Relaxed point defects in Rb2SrZn2O4 (C2/m)

Each is one defect in a periodic cell, named by the atoms that it adds and removes. Nearby atoms may have rearranged, and its site needn't be the most stable one. Unless it was free, the lattice is the bulk crystal's, which may come from another functional.

Zn in place of one O atom (O23Rb12Sr6Zn13, charge +2), loosely relaxed in r2SCAN:
54
Lattice="-6.5158 3.6579 -6.76 -6.2592 3.6579 7.0052 0 10.9738 0" pbc="T T T"
Zn -7.115 14.638 -4.55
O -5.743 7.451 -4.272
O -5.741 10.837 -4.271
Zn -6.999 9.143 -4.224
Zn -7.027 6.023 -4.036
Zn -7.004 12.28 -4.04
Zn -5.986 3.676 -2.486
Zn -5.844 7.481 -2.273
O -7.076 9.139 -2.277
Zn -5.874 10.803 -2.266
O -7.158 5.725 -2.195
O -7.181 12.553 -2.201
Rb -2.954 1.817 -1.68
Rb -2.918 5.501 -1.611
Rb -2.855 9.15 -1.551
Rb -9.292 7.379 -1.484
Rb -9.262 14.594 -1.465
Rb -9.321 10.942 -1.41
O -4.999 3.649 -0.925
O -11.32 16.419 -0.752
O -4.853 7.373 -0.697
O -11.364 9.186 -0.717
O -4.866 10.933 -0.702
O -11.359 12.799 -0.638
Sr -6.391 5.518 0.121
Sr -6.426 12.781 0.11
Sr -6.433 9.133 0.205
Sr -12.74 14.605 0.222
O -1.474 5.489 0.937
O -7.835 14.652 0.987
O -7.913 7.318 1.069
O -7.887 10.95 1.068
O -1.268 1.568 1.168
O -1.239 9.411 1.158
Rb -3.57 3.645 1.614
Rb -3.533 7.339 1.762
Rb -9.9 9.177 1.822
Rb -3.7 10.945 1.752
Rb -9.849 16.4 1.752
Rb -9.823 12.821 1.861
O -5.651 5.517 2.51
O -5.697 12.8 2.502
O -5.73 9.125 2.593
Zn -6.834 14.645 2.576
Zn -6.912 7.337 2.657
Zn -6.929 10.94 2.669
Zn -5.791 5.596 4.4
Zn -5.765 12.702 4.386
Zn -5.815 9.13 4.505
O -7.02 14.655 4.468
O -6.998 7.314 4.592
O -6.971 10.972 4.59
Sr -6.164 3.653 6.578
Sr -6.249 7.34 6.984

Zn in place of one O atom (O23Rb12Sr6Zn13, charge +4), relaxed in r2SCAN:
54
Lattice="-6.5158 3.6579 -6.76 -6.2592 3.6579 7.0052 0 10.9738 0" pbc="T T T"
O -5.647 7.514 -4.288
Zn -7.096 9.126 -4.267
O -5.676 10.778 -4.297
Zn -7.66 14.634 -4.173
Zn -6.88 6.143 -4.072
Zn -6.899 12.157 -4.146
O -7.257 13.291 -2.671
O -7.231 5.087 -2.554
Zn -5.581 7.695 -2.391
O -7.05 9.128 -2.351
Zn -5.638 10.596 -2.402
Zn -6.005 3.674 -2.107
Rb -2.86 1.806 -1.575
Rb -2.868 5.488 -1.613
Rb -9.279 7.273 -1.507
Rb -9.301 10.997 -1.5
Rb -2.71 9.165 -1.373
Rb -9.432 14.62 -1.33
O -4.89 7.369 -0.762
O -4.949 10.97 -0.786
O -4.845 3.62 -0.735
O -11.298 9.17 -0.717
O -11.374 12.77 -0.689
O -11.38 16.452 -0.689
Sr -6.387 5.547 0.162
Sr -6.518 9.123 0.191
Sr -6.463 12.771 0.162
O -1.471 5.477 0.893
O -7.91 7.285 1.037
O -7.887 10.966 1.022
O -7.807 14.673 0.971
O -1.243 1.516 1.337
O -1.273 9.453 1.273
Rb -3.56 3.635 1.729
Rb -3.577 7.327 1.735
Rb -3.876 10.949 1.69
Rb -9.845 9.182 1.786
Rb -9.771 12.826 1.829
Rb -9.799 16.401 1.813
O -5.675 5.511 2.505
O -5.793 9.119 2.544
O -5.763 12.81 2.514
Zn -6.844 14.665 2.603
Zn -6.918 7.302 2.653
Zn -6.977 10.966 2.67
Zn -5.772 5.53 4.415
Zn -5.828 9.115 4.449
Zn -5.812 12.786 4.423
O -6.969 14.661 4.528
O -6.988 7.281 4.58
O -6.983 10.983 4.578
Sr -6.159 3.684 6.755
Sr -6.212 7.333 6.905
Sr -6.219 10.911 6.9

Zn in place of one O atom (O23Rb12Sr6Zn13, charge -2), relaxed in r2SCAN:
54
Lattice="-6.5158 3.6579 -6.76 -6.2592 3.6579 7.0052 0 10.9738 0" pbc="T T T"
Sr -6.512 10.99 -6.739
O -5.757 10.81 -4.363
O -5.767 7.47 -4.35
Zn -7.005 12.665 -4.258
Zn -6.891 5.605 -4.243
Zn -6.935 9.154 -4.244
Zn -5.71 3.609 -4.052
Zn -6.093 7.327 -2.395
Zn -6.092 10.974 -2.422
O -7.555 12.36 -2.361
O -7.475 5.847 -2.337
O -7.208 9.126 -2.288
Zn -4.824 3.72 -2.036
Rb -3.042 9.102 -1.727
Rb -9.221 14.616 -1.663
Rb -2.814 1.654 -1.535
Rb -2.749 5.715 -1.424
Rb -9.447 10.819 -1.393
Rb -9.428 7.387 -1.288
O -4.994 7.317 -0.808
O -4.967 10.972 -0.849
O -11.54 9.092 -0.679
O -11.343 12.807 -0.692
O -11.377 16.475 -0.703
O -4.814 3.716 -0.209
Sr -0.234 10.933 -0.057
Sr -0.089 3.667 0.028
Sr -6.482 5.523 0.042
Sr -6.454 12.8 -0.034
Sr -6.383 9.16 0.085
O -1.635 9.015 0.823
O -1.571 1.904 0.92
O -1.495 5.507 0.945
O -7.877 14.607 0.926
O -7.893 7.369 1.046
O -7.827 11.005 1.005
Rb -3.514 10.988 1.701
Rb -3.53 7.27 1.789
Rb -9.877 12.819 1.75
Rb -9.812 16.353 1.776
Rb -9.816 9.309 1.862
Rb -3.391 3.664 2.069
O -5.81 5.495 2.538
O -5.699 9.167 2.542
O -5.705 12.801 2.513
Zn -6.832 14.593 2.514
Zn -6.916 7.351 2.644
Zn -6.812 11.007 2.591
Zn -5.918 5.472 4.445
Zn -5.815 9.159 4.47
O -6.968 10.995 4.527
Zn -5.854 12.808 4.456
O -7.066 14.564 4.459
O -7.005 7.365 4.564

Zn in place of one O atom (O23Rb12Sr6Zn13, charge -4), loosely relaxed in r2SCAN:
54
Lattice="-6.5158 3.6579 -6.76 -6.2592 3.6579 7.0052 0 10.9738 0" pbc="T T T"
Sr -6.447 11.078 -6.555
Sr -6.442 7.191 -6.5
Zn -5.196 3.717 -4.581
O -5.383 7.61 -4.297
O -5.402 10.713 -4.345
Zn -6.66 9.148 -4.22
Zn -7.108 5.042 -3.987
Zn -7.018 13.254 -4.022
Zn -6.191 7.188 -2.562
Zn -6.119 11.065 -2.568
O -7.775 6.015 -2.382
O -7.697 12.295 -2.439
Zn -5.168 3.768 -2.335
O -7.232 9.158 -2.334
Rb -3.205 9.07 -2.02
Rb -9.382 14.663 -1.656
Rb -2.865 1.886 -1.383
Rb -9.43 10.699 -1.188
Rb -2.825 5.573 -1.136
O -5.018 7.265 -0.979
O -4.951 11.004 -0.984
Rb -9.595 7.346 -0.873
O -11.536 16.423 -0.866
O -11.666 9.101 -0.838
O -11.381 12.795 -0.662
O -4.839 3.697 -0.406
Sr -0.297 10.912 -0.171
Sr -6.421 12.818 -0.182
Sr -6.454 5.532 -0.058
Sr -6.303 9.114 -0.067
O -1.623 9.077 0.794
O -7.795 14.606 0.786
O -7.674 10.964 0.917
O -1.56 1.872 1.001
O -7.726 7.399 1.027
O -1.354 5.482 1.054
Rb -3.526 10.953 1.526
Rb -9.723 12.808 1.543
Rb -3.259 3.654 2.248
Rb -3.19 7.351 2.186
Rb -9.419 16.134 2.341
O -5.716 5.469 2.425
O -5.644 12.782 2.423
Zn -6.684 14.559 2.359
Zn -6.612 10.964 2.485
Zn -6.713 7.408 2.578
O -5.547 9.172 2.569
Rb -9.34 9.514 2.579
Zn -6.017 5.49 4.311
O -7.209 14.57 4.276
O -7.108 10.911 4.407
Zn -6.056 12.752 4.357
O -7.065 7.403 4.489
Zn -5.934 9.158 4.55

Zn in place of one O atom (O23Rb12Sr6Zn13, charge +3, atomic moments summing to 0.6 μB), relaxed in r2SCAN:
54
Lattice="-6.5158 3.6579 -6.76 -6.2592 3.6579 7.0052 0 10.9738 0" pbc="T T T"
Zn -7.474 14.467 -4.359
O -5.741 7.412 -4.289
Zn -7.065 9.027 -4.251
O -5.658 10.725 -4.259
Zn -6.905 5.908 -4.097
Zn -6.845 12.12 -3.974
O -7.377 13.379 -2.656
Zn -5.952 3.922 -2.371
Zn -5.629 10.454 -2.363
Zn -5.778 7.427 -2.302
O -7.077 9.092 -2.319
O -7.026 5.652 -2.217
Rb -2.943 1.839 -1.688
Rb -2.885 5.5 -1.6
Rb -9.285 7.344 -1.495
Rb -9.305 11.014 -1.487
Rb -2.741 9.138 -1.412
Rb -9.379 14.737 -1.361
O -4.941 3.654 -0.837
O -4.934 10.974 -0.782
O -4.843 7.415 -0.705
O -11.325 9.188 -0.69
O -11.353 12.8 -0.679
O -11.381 16.462 -0.732
Sr -6.468 12.843 0.034
Sr -6.353 5.537 0.198
Sr -6.491 9.112 0.205
O -1.47 5.472 0.908
O -7.864 10.991 0.987
O -7.834 14.676 0.995
O -7.907 7.293 1.07
O -1.16 9.256 1.227
O -1.397 1.41 1.319
Rb -3.568 3.612 1.663
Rb -3.844 10.925 1.714
Rb -3.536 7.329 1.764
Rb -9.836 9.198 1.813
Rb -9.787 12.79 1.844
Rb -9.839 16.425 1.767
O -5.648 5.51 2.546
O -5.759 12.813 2.477
O -5.786 9.123 2.562
Zn -6.95 10.992 2.632
Zn -6.854 14.659 2.604
Zn -6.917 7.315 2.676
Zn -5.793 5.551 4.439
Zn -5.815 12.771 4.39
Zn -5.827 9.145 4.468
O -6.991 14.659 4.521
O -6.992 7.3 4.603
O -6.975 10.985 4.557
Sr -6.158 3.675 6.719
Sr -6.207 7.359 6.939
Sr -6.231 10.94 6.945

Zn in place of one O atom (O23Rb12Sr6Zn13, charge +1, atomic moments summing to 0.6 μB), relaxed in r2SCAN:
54
Lattice="-6.5158 3.6579 -6.76 -6.2592 3.6579 7.0052 0 10.9738 0" pbc="T T T"
Zn -7.565 14.649 -4.41
O -5.706 7.445 -4.297
O -5.737 10.852 -4.307
Zn -6.961 9.133 -4.232
Zn -6.97 5.958 -4.058
Zn -6.961 12.374 -4.045
Zn -5.851 3.741 -2.655
Zn -5.823 7.478 -2.274
O -7.074 9.116 -2.288
Zn -5.903 10.801 -2.292
O -7.082 5.855 -2.187
O -7.197 12.386 -2.194
Rb -2.942 1.82 -1.656
Rb -2.909 5.501 -1.612
Rb -9.29 7.354 -1.504
Rb -2.839 9.174 -1.545
Rb -9.345 10.92 -1.434
Rb -9.222 14.591 -1.413
O -5.031 3.655 -0.964
O -4.809 7.397 -0.685
O -11.343 9.174 -0.689
O -4.866 10.922 -0.738
O -11.311 16.416 -0.729
O -11.359 12.803 -0.65
Sr -6.355 5.515 0.106
Sr -6.428 12.802 0.056
Sr -6.44 9.12 0.18
Sr -12.754 14.61 0.234
O -1.472 5.478 0.941
O -7.81 14.66 1.018
O -1.288 1.651 1.096
O -7.893 7.299 1.059
O -1.259 9.35 1.095
O -7.874 10.967 1.05
Rb -3.542 3.628 1.627
Rb -3.859 10.935 1.695
Rb -3.496 7.359 1.785
Rb -9.872 9.184 1.808
Rb -9.833 16.397 1.765
Rb -9.825 12.829 1.853
O -5.628 5.506 2.537
O -5.729 12.817 2.522
O -5.775 9.115 2.59
Zn -6.82 14.644 2.612
Zn -6.895 7.3 2.655
Zn -6.963 10.961 2.673
Zn -5.808 5.544 4.443
Zn -5.764 12.726 4.417
Zn -5.819 9.129 4.5
O -6.971 14.666 4.53
O -6.989 7.298 4.593
O -6.978 10.98 4.587
Sr -6.136 3.655 6.738
Sr -6.247 7.329 6.99

Zn in place of one O atom (O23Rb12Sr6Zn13, charge -1, atomic moments summing to 0.6 μB), loosely relaxed in r2SCAN:
54
Lattice="-6.5158 3.6579 -6.76 -6.2592 3.6579 7.0052 0 10.9738 0" pbc="T T T"
O -5.81 7.414 -4.35
O -5.8 10.867 -4.366
Zn -6.957 9.153 -4.251
Zn -7.104 12.603 -4.289
Zn -7.031 5.639 -4.235
Zn -5.798 3.594 -4.009
Zn -6.066 7.334 -2.392
Zn -6.057 10.961 -2.415
O -7.437 12.457 -2.372
O -7.411 5.801 -2.331
O -7.174 9.138 -2.302
Zn -4.857 3.784 -2.014
Rb -3.011 9.113 -1.715
Rb -9.217 14.628 -1.628
Rb -2.808 1.678 -1.54
Rb -2.727 5.709 -1.443
Rb -9.413 10.841 -1.431
Rb -9.405 7.396 -1.308
O -4.988 7.315 -0.811
O -4.967 10.973 -0.841
O -11.494 9.101 -0.673
O -11.326 12.798 -0.693
O -11.367 16.485 -0.705
O -4.829 3.702 -0.207
Sr -0.212 10.934 -0.085
Sr -0.066 3.659 0.007
Sr -6.462 12.8 0.012
Sr -6.492 5.518 0.074
Sr -6.404 9.154 0.101
Sr -12.741 14.647 0.233
O -1.618 9.016 0.823
O -1.557 1.897 0.91
O -1.476 5.51 0.927
O -7.855 10.982 1.017
O -7.89 14.607 0.953
O -7.898 7.362 1.056
Rb -3.569 7.244 1.727
Rb -3.521 11 1.683
Rb -9.859 9.264 1.844
Rb -9.886 12.807 1.776
Rb -9.833 16.354 1.785
Rb -3.425 3.682 2.046
O -5.797 5.495 2.543
O -5.693 9.161 2.537
O -5.719 12.789 2.508
Zn -6.842 14.596 2.537
Zn -6.835 10.986 2.603
Zn -6.917 7.351 2.651
Zn -5.88 5.484 4.449
Zn -5.829 12.798 4.443
Zn -5.788 9.152 4.462
O -6.952 10.989 4.537
O -7.041 14.576 4.476
O -6.989 7.36 4.57

Zn in place of one O atom (O23Rb12Sr6Zn13, charge -3, atomic moments summing to 0.6 μB), relaxed in r2SCAN:
54
Lattice="-6.5158 3.6579 -6.76 -6.2592 3.6579 7.0052 0 10.9738 0" pbc="T T T"
Sr -6.514 7.255 -6.551
Sr -6.481 11.042 -6.571
O -5.457 10.69 -4.365
Zn -5.349 3.523 -4.316
O -5.483 7.537 -4.312
Zn -6.738 9.121 -4.213
Zn -7.382 13.262 -4.136
Zn -7.305 4.945 -4.025
Zn -6.064 11.054 -2.573
Zn -6.05 7.169 -2.495
O -7.517 12.383 -2.391
O -7.499 5.843 -2.264
O -7.216 9.112 -2.312
Zn -5.13 4.003 -2.137
Rb -3.088 9.101 -1.907
Rb -2.864 1.858 -1.593
Rb -9.283 14.613 -1.56
Rb -9.41 10.813 -1.421
Rb -2.699 5.618 -1.338
Rb -9.446 7.39 -1.166
O -4.935 10.997 -0.98
O -4.943 7.281 -0.861
O -11.521 9.128 -0.695
O -11.401 16.432 -0.749
O -11.342 12.811 -0.63
O -4.751 3.745 -0.312
Sr -0.218 10.936 -0.147
Sr -6.366 12.813 -0.111
Sr -6.329 9.14 -0.04
Sr -6.416 5.558 0.098
O -1.639 9.083 0.842
O -7.695 10.978 0.929
O -7.72 14.575 0.876
O -1.549 1.858 0.973
O -1.401 5.499 1.026
O -7.804 7.389 1.05
Rb -3.641 11.001 1.49
Rb -9.723 12.766 1.644
Rb -3.46 7.281 1.8
Rb -9.658 16.161 1.772
Rb -9.684 9.371 1.99
Rb -3.328 3.677 2.094
O -5.723 5.51 2.539
O -5.661 12.779 2.494
Zn -6.725 14.582 2.496
O -5.64 9.159 2.577
Zn -6.746 10.958 2.56
Zn -6.852 7.406 2.653
Zn -5.913 5.528 4.441
Zn -5.87 12.746 4.425
O -7.079 14.597 4.411
Zn -5.82 9.17 4.54
O -6.994 10.962 4.501
O -6.978 7.378 4.581

Zn in place of one Rb atom (O24Rb11Sr6Zn13, charge +1), loosely relaxed in r2SCAN:
54
Lattice="-6.5158 3.6579 -6.76 -6.2592 3.6579 7.0052 0 10.9738 0" pbc="T T T"
O -5.805 3.668 -4.37
O -5.77 7.322 -4.373
O -5.789 10.956 -4.402
Zn -6.923 5.514 -4.304
Zn -6.965 9.11 -4.28
Zn -6.956 12.808 -4.287
Zn -5.927 10.97 -2.472
Zn -6.029 3.673 -2.424
O -7.089 5.52 -2.392
Zn -5.927 7.307 -2.43
O -7.075 9.134 -2.361
O -7.083 12.786 -2.39
Rb -2.927 5.458 -1.669
Rb -2.897 1.824 -1.475
Rb -9.244 7.263 -1.518
Rb -2.918 9.161 -1.476
Rb -9.241 11.031 -1.529
O -4.958 11.009 -0.854
O -5.013 3.668 -0.811
O -4.95 7.28 -0.812
O -11.306 9.116 -0.778
O -11.044 16.171 -0.775
O -11.015 13.106 -0.72
Zn -9.823 14.648 -0.412
Sr -6.515 5.491 0.04
Sr -0.112 7.31 0.02
Sr -6.484 12.791 0.015
Sr -6.349 9.167 0.085
Sr -12.722 7.311 0.215
Sr -12.681 10.98 0.2
O -1.357 1.844 0.821
O -8.239 14.636 0.767
O -1.424 5.438 0.854
O -1.443 9.172 0.876
O -7.859 10.958 1.021
O -7.833 7.361 1.067
Rb -3.507 3.643 1.64
Rb -3.535 7.27 1.688
Rb -9.879 9.153 1.723
Rb -3.335 11.031 2.142
Rb -9.816 12.704 2.135
Rb -9.827 16.578 2.139
O -5.878 5.356 2.488
O -5.597 9.208 2.53
O -5.779 12.862 2.474
Zn -6.845 7.438 2.646
Zn -6.82 10.956 2.586
Zn -6.847 14.567 2.568
Zn -5.779 5.435 4.399
Zn -5.675 9.273 4.475
O -6.892 10.985 4.544
Zn -5.787 12.737 4.46
O -6.761 7.448 4.556
O -6.938 14.495 4.555
